Relaxed structures from a DFT study of CO adsorbed on amorphous HfO2 with 6.7 F per nm²

They can include metastable forms and reference structures, such as a clean host or a free molecule. Learned potentials proposed many of the starting structures, and made any amorphous part.

A slab (CF8H6Hf28O56), relaxed in r2SCAN+rVV10 with the first 49 atoms held:
99
Lattice="11.0452 0 0 -0.3012 10.8186 0 0 0 30" pbc="T T F"
H 3.936 6.808 5
O 4.146 7.473 5.655
H 0.503 1.544 6.021
H 2.618 3.776 6.006
O 1.034 0.885 6.479
O 1.971 3.436 6.627
H 6.892 8.544 6.691
O 1.544 9.102 6.869
O 9.528 8.735 7.066
Hf 3.057 7.979 7.209
H 4.377 10.627 7.22
O 2.018 6.307 7.3
O 4.565 9.685 7.311
O 6.901 8.257 7.61
Hf -0.088 9.996 7.559
O 10.165 4.413 7.75
Hf 2.333 1.742 7.914
O 4.261 1.958 7.916
Hf 1.026 4.792 7.981
H 6.879 6.044 7.958
O 9.872 0.572 8.287
O 6.962 5.309 8.578
O 7.571 2.533 8.751
Hf 8.725 8.243 8.782
O 1.72 0.124 8.932
Hf 5.617 9.168 9.042
O 1.548 3.061 9.13
Hf 8.717 4.309 9.109
O 3.958 7.954 9.117
Hf 5.618 2.347 9.356
O 9.403 6.454 9.389
O 10.53 9.066 9.431
O 5.564 0.263 9.567
Hf 8.797 1.012 9.78
O 7.66 9.826 9.836
O 0.983 5.385 9.872
O 5.046 4.194 9.951
O 6.887 7.56 9.973
O 9.74 2.813 10.215
Hf 6.206 5.764 10.69
O 1.466 8.172 10.661
Hf 0.733 10.249 10.7
Hf -0.152 6.857 10.828
Hf 0.517 3.438 10.92
O 7.726 4.499 10.956
O 4.279 2.079 11.061
O 6.846 1.814 11.203
Hf 3.387 7.977 11.179
O 5.192 9.052 11.168
O 9.952 0.185 11.265
O 0.982 1.501 11.351
O 4.184 6.147 11.361
O 10.293 5.046 11.61
O 2.781 10.2 11.585
Hf 5.152 0.311 11.654
Hf 7.388 8.71 11.736
Hf 4.028 3.966 11.801
O 9.411 8.121 11.809
O 2.042 4.117 12.182
O 6.861 6.84 12.389
O 6.69 10.449 12.514
Hf 7.379 3.164 12.624
O 5.768 4.379 12.656
O 0.425 9.901 12.725
O 0.399 6.861 12.931
Hf 10.744 1.072 12.994
O -0.043 3.155 13.247
O 2.969 8.098 13.232
O 8.81 1.786 13.329
O 3.775 2.763 13.531
O 4.451 0.133 13.573
Hf 10.288 5.134 13.593
O 8.299 4.742 13.757
Hf 10.137 8.614 13.759
Hf 2.227 10.117 13.761
O 7.889 8.679 13.902
O 1.54 1.196 14.028
O 6.426 1.864 14.083
Hf 1.903 3.329 14.123
Hf 7.842 0.187 14.184
Hf 7.499 6.616 14.244
O 9.559 10.517 14.35
O 3.299 5.212 14.374
Hf 1.897 6.866 14.4
O 9.488 6.826 14.619
F 5.479 7.166 14.731
O 0.835 5.037 14.844
Hf 4.601 1.654 14.909
O 0.954 8.625 14.864
F 3.321 0.022 15.641
F 5.221 3.624 15.684
Hf 4.629 5.567 15.763
F 2.852 2.7 15.872
F 6.778 5.64 15.938
F 6.53 10.754 15.858
F 3.168 7.106 16.05
C 5.105 1.366 17.377
F 4.236 5.298 17.601
O 5.3 1.217 18.469

A slab (CF8H6Hf28O56), relaxed in r2SCAN+rVV10 with the first 49 atoms held:
99
Lattice="11.0452 0 0 -0.3012 10.8186 0 0 0 30" pbc="T T F"
H 3.936 6.808 5
O 4.146 7.473 5.655
H 0.503 1.544 6.021
H 2.618 3.776 6.006
O 1.034 0.885 6.479
O 1.971 3.436 6.627
H 6.892 8.544 6.691
O 1.544 9.102 6.869
O 9.528 8.735 7.066
Hf 3.057 7.979 7.209
H 4.377 10.627 7.22
O 2.018 6.307 7.3
O 4.565 9.685 7.311
O 6.901 8.257 7.61
Hf -0.088 9.996 7.559
O 10.165 4.413 7.75
Hf 2.333 1.742 7.914
O 4.261 1.958 7.916
Hf 1.026 4.792 7.981
H 6.879 6.044 7.958
O 9.872 0.572 8.287
O 6.962 5.309 8.578
O 7.571 2.533 8.751
Hf 8.725 8.243 8.782
O 1.72 0.124 8.932
Hf 5.617 9.168 9.042
O 1.548 3.061 9.13
Hf 8.717 4.309 9.109
O 3.958 7.954 9.117
Hf 5.618 2.347 9.356
O 9.403 6.454 9.389
O 10.53 9.066 9.431
O 5.564 0.263 9.567
Hf 8.797 1.012 9.78
O 7.66 9.826 9.836
O 0.983 5.385 9.872
O 5.046 4.194 9.951
O 6.887 7.56 9.973
O 9.74 2.813 10.215
Hf 6.206 5.764 10.69
O 1.466 8.172 10.661
Hf 0.733 10.249 10.7
Hf -0.152 6.857 10.828
Hf 0.517 3.438 10.92
O 7.726 4.499 10.956
O 4.279 2.079 11.061
O 6.846 1.814 11.203
Hf 3.387 7.977 11.179
O 5.192 9.052 11.168
O 9.957 0.181 11.256
O 0.98 1.499 11.355
O 4.181 6.145 11.361
O 10.299 5.04 11.612
O 2.765 10.187 11.581
Hf 5.172 0.321 11.651
Hf 4.037 3.958 11.817
O 9.402 8.12 11.825
Hf 7.385 8.715 11.757
O 2.049 4.094 12.19
O 6.864 6.838 12.39
Hf 7.389 3.187 12.599
O 6.698 10.46 12.55
O 5.777 4.405 12.655
O 0.409 9.89 12.732
O 0.405 6.851 12.934
Hf 10.737 1.057 12.989
O 2.976 8.085 13.236
O 8.8 1.774 13.292
O -0.044 3.138 13.264
O 4.426 0.137 13.536
O 3.803 2.732 13.542
Hf 10.307 5.127 13.598
O 8.32 4.722 13.758
Hf 10.12 8.608 13.776
Hf 2.223 10.105 13.751
O 7.865 8.652 13.939
O 1.532 1.174 14.031
O 6.421 1.935 14.006
Hf 1.923 3.296 14.129
Hf 7.79 0.267 14.232
Hf 7.493 6.593 14.244
O 3.318 5.157 14.384
Hf 1.912 6.852 14.407
O 9.513 10.516 14.351
O 9.489 6.809 14.623
O 0.856 5.02 14.847
F 5.484 7.109 14.777
Hf 4.63 1.593 14.921
O 0.953 8.602 14.866
F 3.342 0.002 15.635
F 6.285 0.127 15.673
F 5.221 3.5 15.812
Hf 4.642 5.483 15.784
F 2.875 2.624 15.869
F 6.785 5.535 15.91
C 8.599 1.909 16.064
F 3.183 7.048 16.052
O 8.992 2.813 16.602
F 4.236 5.281 17.622
